Relaxed crystal structures

Al2GeTe (I-42d), relaxed in r2SCAN:
{"group": "I-42d", "cell": {"a": 5.985, "c": 11.948}, "sites": [["Al", "8d", 0.2067, 0.25, 0.125], ["Ge", "4a", 0, 0, 0], ["Te", "4b", 0, 0, 0.5]]}
